Relaxed structures from a DFT study of the 180° domain wall on (010) in polar orthorhombic (Pca21) Hf0.944Si0.056O2

They can include metastable forms and reference structures, such as a clean host or a free molecule. Learned potentials proposed many of the starting structures, and made any amorphous part.

The alloy with the wall at one place (Hf68O144Si4), relaxed in r2SCAN+rVV10:
216
Lattice="5.0247 5.2703 0 -5.0247 5.2703 0 0.0959 -0.344 45.0825" pbc="T T T"
O -3.66 6.39 0.002
O 1.388 6.37 0.072
O -1.157 6.884 0.084
O -1.166 1.647 0.172
O -3.63 3.809 0.155
Hf 0.204 2.744 1.26
Hf 2.797 5.308 1.256
Hf -2.404 5.355 1.274
Hf 0.207 7.857 1.256
O -1.208 8.931 2.21
O 1.669 1.806 2.301
O -1.173 3.716 2.505
O 1.402 4.344 2.523
O -0.963 6.326 2.501
O 1.615 7.018 2.488
O -0.764 0.923 2.637
O -3.738 4.469 2.851
Si -4.86 5.361 3.74
Hf -2.296 8.079 3.659
Hf 0.145 5.285 3.777
Hf -2.435 2.847 3.892
O 4.112 4.464 4.681
O -3.885 6.284 4.772
O 1.347 6.372 4.98
O -1.226 6.964 4.998
O -1.306 1.777 5.133
O 1.587 3.766 5.114
O -1.017 4.282 5.09
O -3.485 3.732 5.394
Hf 0.204 2.579 6.197
Hf -2.419 5.433 6.19
Hf 2.797 5.412 6.161
Hf 0.232 7.692 6.293
O -0.541 0.748 7.214
O -3.13 7.146 7.185
O -0.658 6.001 7.264
O 1.861 7.045 7.384
O -0.673 8.728 7.738
O -0.614 3.399 7.832
O 1.894 4.499 7.794
O -3.102 4.538 7.891
Hf 2.672 2.789 8.848
Hf -2.328 2.829 8.877
Hf -4.861 5.149 8.868
Hf 0.212 5.148 8.852
O -1.079 1.479 9.853
O -3.578 6.465 9.866
O -1.055 6.761 9.887
O 1.444 6.444 10.024
O 1.437 3.796 10.204
O -1.064 4.133 10.19
O 3.929 4.098 10.171
O -3.583 3.829 10.261
Hf 0.13 2.503 11.21
Hf -2.345 5.415 11.228
Hf 2.702 5.403 11.286
Hf 0.213 7.747 11.254
O -0.553 0.712 12.154
O 1.797 1.816 12.294
O -0.649 6.075 12.288
O 1.937 7.244 12.505
O -0.831 3.366 12.774
O 1.79 4.52 12.833
O -0.712 8.704 12.758
O -3.065 4.512 12.928
Si -2.276 2.933 13.719
Hf 2.705 2.728 13.795
Hf -4.918 5.089 13.821
Hf 0.078 5.096 13.9
O -1.41 1.651 14.624
O -1.317 6.66 14.949
O 1.368 8.599 14.883
O 1.207 3.424 15.006
O -1.313 4.072 15.013
O 3.807 4.135 15.108
O -3.984 6.11 15.298
O 1.086 6.046 15.386
Hf -0.209 2.426 16.167
Hf -0.004 7.708 16.21
Hf -2.694 4.848 16.312
Hf 2.291 4.759 16.382
O -1.918 3.014 17.229
O -1.829 8.28 17.288
O 0.663 9.43 17.289
O 0.619 4.101 17.364
O 0.661 1.527 17.871
O -1.819 5.685 17.897
O 3.226 5.722 17.855
O 0.67 6.81 17.916
Hf 4.925 5.113 18.925
Hf -2.638 7.425 18.891
Hf 2.42 7.44 18.923
Hf -0.082 5.119 18.956
O -1.364 3.751 19.892
O 1.141 8.786 19.911
O 1.162 3.501 19.951
O 3.64 3.777 20.013
O -3.875 6.149 20.266
O 1.181 6.157 20.286
O -1.365 6.399 20.288
O 3.68 6.41 20.262
Hf -2.618 4.797 21.234
Hf -0.081 2.489 21.277
Hf 2.399 4.804 21.348
Hf -0.132 7.78 21.284
O 0.57 4.32 22.231
O 0.63 9.532 22.227
O -1.823 3.116 22.279
O -1.92 8.264 22.532
O 0.774 6.916 22.84
O 3.29 5.733 22.893
O -2.016 5.768 22.94
O 0.81 1.723 22.952
Hf -0.152 5.308 23.83
Si -2.681 7.313 23.795
Hf 0.034 -0.095 23.918
Hf 2.509 7.452 23.909
O 1.592 3.314 24.811
O -1.117 3.898 24.934
O -1.342 6.804 24.916
O 1.339 8.795 24.887
O 4.001 4.066 25.145
O -1.249 1.277 25.245
O 1.176 6.136 25.221
O -3.694 6.155 25.206
Hf 0.143 2.519 26.17
Hf 2.539 4.861 26.227
Hf -0.039 7.821 26.208
Hf -2.501 4.775 26.281
O -1.699 3.07 27.227
O 0.784 4.24 27.19
O -1.725 8.39 27.308
O 0.826 9.512 27.286
O -1.651 5.772 27.8
O 0.802 1.606 27.87
O 3.29 5.701 27.914
O 0.802 6.903 27.863
Hf 0.021 -0.108 28.913
Hf 0.091 5.175 28.865
Hf -2.473 7.464 28.899
Hf 2.569 7.477 28.875
O -1.2 3.815 29.843
O 1.312 3.566 29.872
O 1.296 8.832 29.884
O 3.797 3.815 30.007
O -3.721 6.203 30.239
O 1.323 6.201 30.237
O -1.201 6.433 30.236
O -1.195 1.2 30.252
Hf 0.079 2.554 31.232
Hf -2.457 4.835 31.192
Hf 2.55 4.869 31.312
Hf 0.032 7.82 31.25
O -1.659 3.163 32.243
O -4.232 4.298 32.199
O 0.73 4.366 32.188
O -1.768 8.31 32.488
O 0.941 6.95 32.801
O 0.964 1.769 32.913
O -1.855 5.815 32.893
O 3.441 5.773 32.867
Si -2.524 7.367 33.745
Hf 0.003 5.35 33.794
Hf 0.191 -0.047 33.881
Hf 2.667 7.499 33.876
O 1.743 3.361 34.766
O -3.532 3.564 34.856
O -0.965 3.945 34.902
O -1.188 6.854 34.864
O 4.16 4.117 35.112
O -1.097 1.329 35.214
O -3.543 6.195 35.18
O 1.325 6.181 35.188
Hf 0.304 2.564 36.138
Hf -2.351 4.816 36.244
Hf 2.693 4.907 36.195
Hf 0.104 7.861 36.171
O -1.536 3.122 37.212
O 0.931 4.292 37.15
O -1.598 8.416 37.24
O -4.039 4.271 37.26
O 0.955 1.657 37.839
O -1.501 5.817 37.758
O 0.951 6.948 37.84
O 3.443 5.75 37.877
Hf -2.315 2.255 38.839
Hf 0.225 5.215 38.83
Hf 0.195 -0.063 38.874
Hf -2.312 7.517 38.868
O 1.462 3.625 39.835
O -1.051 3.861 39.849
O -3.564 3.603 39.891
O 3.981 3.841 39.871
O -1.059 1.224 40.218
O -3.571 6.242 40.225
O 1.446 6.245 40.231
O -1.052 6.47 40.185
Hf 0.2 2.586 41.2
Hf -2.294 4.882 41.205
Hf 2.721 4.896 41.2
Hf 0.204 7.817 41.222
O 0.979 4.317 42.234
O -1.56 8.435 42.217
O -1.53 3.179 42.276
O -4.027 4.28 42.281
O 0.918 1.708 42.849
O -1.558 5.806 42.83
O 3.429 5.842 42.849
O 0.912 6.993 42.925
Hf 0.116 -0.071 43.809
Hf -2.357 2.296 43.919
Hf 0.145 5.135 43.872
Hf -2.336 7.547 43.867
O 3.915 3.925 44.838
O 1.43 3.472 45.025
O -1.096 3.915 44.991

The alloy with the wall at one place (Hf68O144Si4), relaxed in r2SCAN+rVV10:
216
Lattice="5.0247 5.2703 0 -5.0247 5.2703 0 0.0959 -0.344 45.0825" pbc="T T T"
O -3.736 6.305 0.009
O 1.315 6.285 0.082
O -1.231 6.802 0.092
O -1.24 1.566 0.18
O 1.323 8.995 0.168
Hf 0.139 2.656 1.268
Hf 2.733 5.223 1.261
Hf -2.472 5.27 1.278
Hf 0.14 7.768 1.263
O -1.264 8.853 2.219
O 1.613 1.727 2.304
O -1.232 3.635 2.505
O 1.346 4.26 2.532
O -1.026 6.242 2.507
O 1.548 6.935 2.504
O -0.817 0.847 2.642
O -3.786 4.391 2.86
Si -4.901 5.29 3.745
Hf -2.345 7.99 3.666
Hf 0.103 5.22 3.781
Hf -2.478 2.764 3.898
O 4.079 4.391 4.687
O -3.913 6.212 4.772
O 1.325 6.292 4.984
O -1.247 6.886 4.999
O -1.333 1.703 5.137
O 1.561 3.688 5.125
O -1.045 4.201 5.094
O -3.514 3.656 5.404
Hf 0.179 2.502 6.202
Hf 2.779 5.336 6.16
Hf -2.439 5.353 6.195
Hf 0.213 7.603 6.302
O -0.556 0.669 7.22
O -3.141 7.073 7.177
O -0.662 5.906 7.259
O 1.853 6.974 7.388
O -0.687 8.652 7.74
O 1.882 4.426 7.798
O -0.617 3.31 7.857
O -3.099 4.463 7.906
Hf 2.647 2.727 8.839
Hf -2.338 2.738 8.899
Hf -4.87 5.063 8.871
Hf 0.201 5.059 8.864
O -3.599 6.416 9.842
O -1.064 6.673 9.847
O -1.08 1.391 9.888
O 1.45 6.369 10.018
O 1.429 3.733 10.21
O -1.065 4.023 10.23
O -1.103 9.277 10.176
O -3.6 3.762 10.258
Hf 0.153 2.417 11.239
Hf -2.328 5.386 11.173
Hf 0.19 7.656 11.24
Hf 2.721 5.333 11.291
O -0.5 0.599 12.181
O -0.582 5.936 12.203
O -3.135 7.059 12.243
O 1.992 7.164 12.478
O 1.793 4.441 12.829
O -0.704 8.579 12.77
O -0.74 3.202 12.922
O -2.927 4.406 12.864
Si -2.279 2.836 13.703
Hf 0.271 10.174 13.779
Hf 2.616 2.744 13.856
Hf 0.059 5.021 13.891
O -1.491 1.641 14.763
O 1.463 8.655 14.834
O -3.795 6.302 14.907
O -1.224 6.709 14.855
O 1.127 6.129 15.111
O 1.378 3.648 15.202
O -1.177 4.099 15.247
O 3.975 4.09 15.166
Hf -0.04 2.446 16.141
Hf 2.614 5.365 16.186
Hf 0.177 7.681 16.168
Hf -2.387 5.467 16.251
O -0.666 0.725 17.158
O 1.788 1.874 17.241
O 1.882 7.143 17.231
O -0.71 6.035 17.271
O -0.654 3.358 17.849
O -3.227 4.467 17.765
O -0.669 8.637 17.809
O 1.847 4.533 17.86
Hf 2.616 2.788 18.814
Hf -4.931 5.096 18.828
Hf -2.411 2.761 18.874
Hf 0.09 5.09 18.876
O -1.168 6.716 19.849
O -1.138 1.422 19.858
O -3.658 6.424 19.944
O 1.365 6.434 19.869
O -3.677 3.796 20.185
O 1.371 3.8 20.233
O -1.172 4.062 20.207
O 3.873 4.085 20.168
Hf 0.144 2.439 21.218
Hf 2.61 5.373 21.215
Hf 0.059 7.735 21.184
Hf -2.408 5.408 21.26
O -0.618 5.945 22.136
O -0.687 0.752 22.246
O 1.744 7.061 22.273
O 1.889 1.945 22.464
O -0.725 3.372 22.76
O -3.263 4.493 22.821
O -0.881 8.6 22.759
O 1.915 4.48 22.918
Si 2.703 2.894 23.701
Hf -2.363 2.696 23.772
Hf 0.052 5.059 23.796
Hf 0.035 10.329 23.878
O -1.454 6.886 24.606
O -1.354 1.343 24.912
O 1.342 3.284 24.87
O 3.679 4.034 25.002
O 1.166 8.66 24.982
O -1.254 4.101 25.084
O 1.001 6.074 25.269
O -3.979 6.006 25.363
Hf -0.238 7.663 26.149
Hf -0.043 2.393 26.182
Hf 2.296 4.823 26.278
Hf -2.766 4.722 26.367
O -1.882 2.943 27.215
O 3.1 3.002 27.246
O 0.641 4.109 27.261
O 0.58 9.346 27.341
O -1.805 5.693 27.82
O 0.649 6.767 27.836
O 0.65 1.497 27.897
O 3.175 5.635 27.88
Hf -0.075 5.086 28.889
Hf 4.891 5.076 28.941
Hf -2.633 7.398 28.892
Hf 2.391 7.392 28.873
O -1.369 3.724 29.849
O 1.152 3.476 29.902
O 1.136 8.741 29.906
O 3.63 3.729 30.004
O 1.164 6.11 30.24
O -1.362 6.356 30.245
O -3.874 6.12 30.261
O 3.661 6.383 30.254
Hf -0.08 2.46 31.243
Hf -2.611 4.752 31.204
Hf 2.391 4.783 31.324
Hf -0.13 7.733 31.267
O 0.577 4.28 32.201
O 0.638 9.486 32.209
O -1.81 3.082 32.257
O 3.112 2.955 32.502
O 0.802 6.866 32.805
O 0.817 1.689 32.925
O -2 5.732 32.907
O 3.299 5.688 32.874
Hf -0.137 5.27 33.806
Si -2.669 7.279 33.761
Hf 0.052 -0.128 33.889
Hf 2.529 7.412 33.886
O 1.612 3.279 34.779
O -1.095 3.86 34.912
O -1.321 6.767 34.88
O 1.363 8.755 34.865
O 4.029 4.03 35.12
O -1.228 1.245 35.224
O -3.672 6.116 35.182
O 1.194 6.099 35.196
Hf 0.175 2.483 36.148
Hf -2.475 4.74 36.25
Hf 2.568 4.826 36.205
Hf -0.02 7.779 36.179
O -1.659 3.044 37.219
O 0.807 4.21 37.159
O -4.162 4.192 37.264
O -1.719 8.337 37.251
O 0.841 1.578 37.847
O -1.616 5.734 37.767
O 0.838 6.87 37.849
O 3.328 5.667 37.886
Hf 0.116 5.136 38.838
Hf 2.6 7.443 38.847
Hf 0.086 -0.143 38.882
Hf -2.421 7.434 38.877
O 1.359 3.545 39.842
O -1.154 3.779 39.855
O 3.878 3.759 39.879
O 1.358 8.794 39.897
O -1.162 1.143 40.225
O -3.675 6.16 40.233
O 1.343 6.164 40.24
O -1.155 6.39 40.193
Hf 0.101 2.505 41.207
Hf -2.392 4.802 41.212
Hf 2.623 4.815 41.206
Hf 0.106 7.736 41.231
O 0.884 4.236 42.239
O -1.655 8.355 42.224
O -1.627 3.097 42.279
O -4.122 4.199 42.286
O -1.644 5.723 42.836
O 0.831 1.631 42.857
O 3.341 5.759 42.856
O 0.825 6.916 42.936
Hf 0.032 -0.147 43.814
Hf 0.065 5.057 43.88
Hf -2.417 7.462 43.875
Hf 2.588 7.484 43.928
O 3.841 3.841 44.843
O 1.356 3.39 45.033
O -1.173 3.831 44.99

The alloy with the wall at one place (Hf68O144Si4), relaxed in r2SCAN+rVV10:
216
Lattice="5.0247 5.2703 0 -5.0247 5.2703 0 0.0959 -0.344 45.0825" pbc="T T T"
O -3.762 6.33 0.021
O 1.283 6.308 0.078
O -1.259 6.834 0.102
O -1.274 1.589 0.2
O 1.288 9.016 0.177
Hf 0.121 2.656 1.29
Hf 2.684 5.229 1.27
Hf -2.508 5.277 1.285
Hf 0.127 7.778 1.282
O -1.309 8.848 2.206
O 1.578 1.708 2.332
O -1.262 3.632 2.519
O -1.049 6.242 2.512
O 1.538 6.915 2.495
O 1.315 4.244 2.556
O 4.172 6.107 2.662
O -3.832 4.356 2.852
Si -4.938 5.256 3.747
Hf -2.355 7.973 3.674
Hf 0.045 5.184 3.79
Hf -2.492 2.717 3.908
O 4.039 4.346 4.678
O -3.949 6.151 4.789
O 1.297 6.235 4.979
O -1.277 6.833 5.004
O 1.537 3.631 5.146
O -1.08 4.145 5.102
O -1.366 1.651 5.156
O 1.474 8.866 5.403
Hf 0.159 2.436 6.211
Hf -2.475 5.29 6.205
Hf 2.743 5.277 6.168
Hf 0.189 7.534 6.311
O -0.582 0.594 7.223
O -3.168 7.003 7.189
O -0.687 5.833 7.26
O 1.827 6.903 7.389
O -0.714 8.577 7.748
O 1.857 4.357 7.81
O -0.644 3.237 7.864
O -3.128 4.387 7.91
Hf -2.365 2.663 8.906
Hf 0.171 4.983 8.869
Hf -2.404 7.925 8.85
Hf 0.124 10.257 8.875
O -3.625 6.338 9.843
O -1.091 6.593 9.85
O -1.108 1.31 9.889
O 1.425 6.293 10.018
O 1.399 3.659 10.218
O -1.095 3.941 10.232
O -1.132 9.197 10.183
O 1.396 8.955 10.262
Hf 0.128 2.33 11.237
Hf -2.357 5.303 11.178
Hf 0.166 7.573 11.242
Hf 2.691 5.256 11.299
O -0.519 0.506 12.178
O -0.601 5.845 12.198
O -3.157 6.976 12.24
O 1.972 7.083 12.48
O 1.776 4.355 12.838
O -0.731 8.484 12.775
O -0.761 3.109 12.917
O -2.95 4.323 12.872
Si -2.297 2.755 13.715
Hf 0.235 10.077 13.781
Hf 2.586 2.649 13.862
Hf 0.03 4.926 13.885
O -1.514 1.531 14.756
O -1.253 6.602 14.85
O 1.428 8.559 14.836
O -3.821 6.205 14.9
O 1.099 6.029 15.107
O 1.341 3.549 15.204
O -1.225 3.982 15.218
O -1.082 9.251 15.171
Hf -0.068 2.332 16.134
Hf 2.582 5.259 16.186
Hf -2.42 5.359 16.242
Hf 0.147 7.573 16.163
O 4.341 5.875 17.149
O 1.766 1.766 17.232
O 1.859 7.037 17.216
O -0.741 5.919 17.261
O -0.689 3.248 17.83
O -3.258 4.356 17.76
O -0.691 8.511 17.821
O 1.83 4.421 17.861
Hf 2.586 2.661 18.821
Hf 0.063 10.237 18.827
Hf -2.451 2.661 18.863
Hf 0.056 4.969 18.864
O -1.17 1.298 19.825
O 1.323 6.34 19.832
O -3.682 6.299 19.927
O -1.199 6.589 19.866
O 1.327 3.687 20.211
O -1.207 3.943 20.184
O 3.844 3.947 20.19
O 1.314 8.957 20.192
Hf 0.107 2.306 21.199
Hf 2.587 5.295 21.152
Hf 0.038 7.606 21.201
Hf -2.43 5.285 21.265
O -0.619 5.79 22.149
O 4.336 5.862 22.198
O 1.774 6.968 22.224
O 1.889 1.812 22.423
O -0.823 3.201 22.716
O 1.972 4.311 22.824
O -3.322 4.378 22.835
O -0.836 8.396 22.86
Si 2.64 2.792 23.69
Hf 0.139 4.797 23.724
Hf -2.494 2.641 23.816
Hf -0.022 10.221 23.862
O 1.246 3.169 24.722
O -1.658 6.821 24.733
O -1.365 1.386 24.935
O 1.071 6.133 24.924
O 3.592 4.004 25.026
O -1.225 4.053 25.065
O 1.211 8.731 25.16
O -4.094 5.933 25.314
Hf -0.25 7.588 26.057
Hf 0.068 2.393 26.234
Hf 2.49 5.311 26.248
Hf -2.588 5.052 26.272
O 1.303 4.075 27.31
O -1.168 6.109 27.279
O 1.3 6.806 27.341
O -1.143 3.438 27.544
O 3.812 6.139 27.518
O 1.29 1.468 27.648
O -1.057 8.8 27.551
O -3.516 4.202 27.825
Hf 2.64 2.53 28.7
Hf -0.001 5.042 28.686
Hf 2.505 7.717 28.748
Hf 0.039 -0.119 28.837
O 1.412 6.004 29.812
O -1.084 6.718 29.764
O 1.293 3.431 29.891
O -1.205 1.438 30.045
O -1.199 4.034 30.009
O 3.842 4.054 30.144
O 1.307 8.614 30.159
O -3.788 6.101 30.277
Hf 0.092 2.473 31.268
Hf -2.563 4.838 31.275
Hf 2.489 5.121 31.262
Hf -0.178 7.741 31.335
O -1.194 6.026 32.211
O 0.976 4.19 32.251
O -1.409 3.403 32.488
O -4.027 4.098 32.518
O 1.252 6.712 32.492
O 3.376 3.3 32.623
O 3.798 6.062 32.596
O 1.343 1.596 32.909
Hf -0.055 5.194 33.638
Si 2.503 2.458 33.764
Hf 2.543 7.598 33.784
Hf 0.116 -0.017 33.927
O -1.401 6.85 34.67
O 1.563 3.408 34.786
O -1.083 4.068 34.995
O 1.376 8.746 34.983
O -1.302 1.386 35.141
O 4.013 4.147 35.132
O 1.131 6.142 35.083
O -3.837 6.125 35.424
Hf 0.112 2.546 36.206
Hf 2.515 4.958 36.205
Hf -0.077 7.798 36.165
Hf -2.539 4.783 36.296
O 3.244 3.106 37.208
O 0.816 4.261 37.185
O -1.659 3.101 37.265
O 0.82 9.437 37.346
O -1.626 5.818 37.752
O 0.851 6.873 37.789
O 0.781 1.655 37.921
O 3.334 5.736 37.868
Hf 0.077 5.18 38.845
Hf 0.057 -0.091 38.904
Hf -2.458 7.506 38.875
Hf 2.559 7.493 38.866
O 1.321 3.596 39.865
O -1.192 3.831 39.871
O 3.834 3.812 39.875
O 1.322 8.824 39.931
O -1.209 1.192 40.242
O 1.301 6.203 40.227
O -1.191 6.445 40.186
O -3.704 6.206 40.261
Hf 0.068 2.546 41.224
Hf -2.429 4.846 41.226
Hf 2.583 4.861 41.215
Hf 0.062 7.775 41.248
O 3.329 3.129 42.228
O -1.656 3.145 42.298
O -4.158 4.242 42.302
O 0.853 4.279 42.255
O -1.672 5.775 42.84
O 0.794 1.679 42.88
O 3.312 5.804 42.862
O 0.799 6.952 42.936
Hf -0.005 -0.107 43.827
Hf 0.02 5.093 43.888
Hf -2.444 7.504 43.89
Hf 2.561 7.513 43.938
O 3.799 3.876 44.833
O -1.208 3.859 44.995
O 1.33 3.412 45.07
